Relaxed structures: Al0.5625Ga0.4375N/In0.25Al0.75N on GaN(0001)

Each layer is strained to the substrate's lattice, and an alloy is one quasirandom cell.

A superlattice of the two layers (Al32Ga10In6N48), relaxed in r2SCAN:
96
Lattice="6.364 0 0 -3.182 5.5114 0 0 0 30.7116" pbc="T T T"
N 3.175 3.625 0.527
N 1.594 0.932 0.599
N 4.752 0.933 0.601
N -0.011 3.626 0.804
Al -0.007 1.796 1.231
Al 3.171 1.83 1.198
Ga -1.628 4.585 1.264
Ga 1.611 4.583 1.259
N 0.03 1.824 3.137
N 3.14 1.856 3.109
N 1.604 4.543 3.206
N -1.613 4.582 3.219
Al 1.591 0.912 3.741
Al -0.006 3.653 3.727
Ga 4.762 0.917 3.751
Al 3.18 3.653 3.778
N 1.631 0.896 5.632
N -0.003 3.701 5.633
N 4.734 0.897 5.699
N 3.183 3.658 5.677
Al -1.588 4.59 6.232
Al 1.586 4.579 6.234
Ga 0.009 1.831 6.252
Al 3.172 1.829 6.259
N -1.588 4.637 8.138
N 1.588 4.591 8.128
N 0.038 1.813 8.201
N 3.144 1.81 8.152
Al 1.596 0.915 8.787
Ga 4.77 0.917 8.786
Ga -0.003 3.676 8.778
Ga 3.186 3.673 8.757
N 1.594 0.96 10.697
N 0.001 3.64 10.732
N 3.189 3.64 10.707
N 4.778 0.962 10.757
Al 0.012 1.839 11.33
Al 3.179 1.844 11.304
Ga -1.592 4.6 11.326
Ga 1.601 4.591 11.326
N 0.044 1.869 13.249
N 3.15 1.879 13.195
N -1.593 4.599 13.286
N 1.607 4.558 13.274
Al 1.623 0.927 13.814
Ga 4.753 0.929 13.823
Al 0.007 3.704 13.839
Al 3.189 3.672 13.856
N 1.742 0.87 15.685
N 0.012 3.836 15.727
N 4.648 0.87 15.762
N 3.191 3.674 15.779
Al -1.582 4.629 16.334
In 0.026 1.843 16.372
Al 3.181 1.837 16.399
Al 1.604 4.616 16.362
N -1.691 4.694 18.226
N 1.71 4.675 18.269
N 3.18 1.84 18.357
N 0.024 1.722 18.469
Al 3.21 3.713 18.882
Al 1.586 0.901 18.997
Al 4.795 0.924 18.953
In -0.012 3.719 19.04
N 4.91 0.99 20.831
N 3.345 3.768 20.767
N 1.485 0.838 20.936
N -0.11 3.608 21.177
Al 0.001 1.806 21.635
In 3.195 1.862 21.607
Al -1.61 4.599 21.642
In 1.657 4.605 21.675
N -0.015 1.813 23.614
N -1.632 4.588 23.584
N 3.175 1.849 23.75
N 1.598 4.586 23.804
Al 1.587 0.898 24.221
Al -0.033 3.68 24.213
Al 4.752 0.917 24.275
Al 3.186 3.672 24.308
N 1.705 0.841 26.101
N 4.636 0.861 26.139
N -0.028 3.812 26.126
N 3.18 3.663 26.21
Al 1.58 4.608 26.747
In -0.002 1.823 26.806
Al 3.167 1.817 26.788
Al -1.61 4.609 26.772
N 3.166 1.826 28.74
N -1.726 4.676 28.668
N 1.7 4.671 28.656
N -0.012 1.692 28.91
Al 3.168 3.682 29.308
Al 1.588 0.902 29.397
Al 4.75 0.9 29.388
In -0.012 3.714 29.407

A superlattice of the two layers (Al32Ga9In7N48), relaxed in r2SCAN:
96
Lattice="6.364 0 0 -3.182 5.5114 0 0 0 30.7116" pbc="T T T"
N 0.019 1.819 0.596
N -1.633 4.579 0.622
N 3.133 1.852 0.79
N 1.589 4.535 0.83
Al -0.04 3.645 1.236
Al 1.562 0.891 1.261
Ga 4.774 0.917 1.317
Al 3.186 3.666 1.337
N -0.034 3.689 3.148
N 1.602 0.875 3.154
N 3.182 3.661 3.223
N 4.73 0.893 3.25
Al 1.57 4.568 3.75
Ga -0.004 1.825 3.788
Al 3.155 1.821 3.772
Al -1.602 4.583 3.78
N 1.573 4.579 5.643
N 0.027 1.806 5.729
N 3.127 1.801 5.666
N -1.599 4.628 5.673
Al 1.586 0.907 6.309
Ga 4.753 0.905 6.296
Ga -0.013 3.669 6.301
Ga 3.17 3.661 6.276
N 1.586 0.949 8.211
N -0.009 3.631 8.246
N 3.178 3.63 8.227
N 4.766 0.951 8.264
Al 0.001 1.828 8.828
Al 3.17 1.831 8.819
Ga -1.6 4.591 8.84
Ga 1.588 4.584 8.84
N 0.036 1.856 10.729
N 3.144 1.861 10.708
N 1.593 4.549 10.787
N -1.593 4.59 10.802
Al 1.6 0.925 11.319
Ga 4.763 0.927 11.33
Al 0.001 3.67 11.347
Al 3.182 3.661 11.346
N 1.646 0.912 13.2
N 0.009 3.716 13.245
N 3.188 3.663 13.243
N 4.735 0.91 13.275
Ga 0.022 1.826 13.813
Al -1.595 4.612 13.792
Al 1.612 4.598 13.822
Al 3.178 1.84 13.856
N 0.028 1.712 15.732
N -1.689 4.683 15.662
N 1.712 4.663 15.707
N 3.181 1.838 15.783
Al 4.81 0.926 16.321
Al 3.214 3.708 16.303
Al 1.577 0.904 16.37
In -0.01 3.682 16.418
N 4.937 1.012 18.194
N 3.353 3.771 18.171
N 1.483 0.854 18.307
N -0.1 3.616 18.553
Al 0.013 1.82 19.024
In 3.208 1.86 18.973
Al -1.6 4.612 19.015
In 1.664 4.625 19.038
N -1.616 4.603 20.949
N -0.001 1.825 20.987
N 3.193 1.86 21.113
N 1.614 4.602 21.164
Al 1.606 0.911 21.582
Al 4.765 0.928 21.645
Al -0.016 3.696 21.57
Al 3.201 3.684 21.667
N 1.725 0.855 23.452
N 4.652 0.874 23.507
N -0.01 3.831 23.47
N 3.194 3.675 23.568
In 0.022 1.846 24.141
Al -1.589 4.623 24.112
Al 1.591 4.617 24.105
Al 3.179 1.828 24.15
N -1.697 4.688 25.991
N 1.701 4.67 26.015
N 3.173 1.832 26.106
N 0.017 1.716 26.231
Al 3.2 3.706 26.632
Al 4.785 0.916 26.704
Al 1.583 0.895 26.75
In -0.016 3.717 26.792
N 3.335 3.757 28.518
N 4.898 0.979 28.581
N 1.483 0.828 28.678
N -0.121 3.602 28.918
Al -0.001 1.798 29.36
In 3.187 1.851 29.361
Al -1.618 4.591 29.386
In 1.645 4.594 29.42
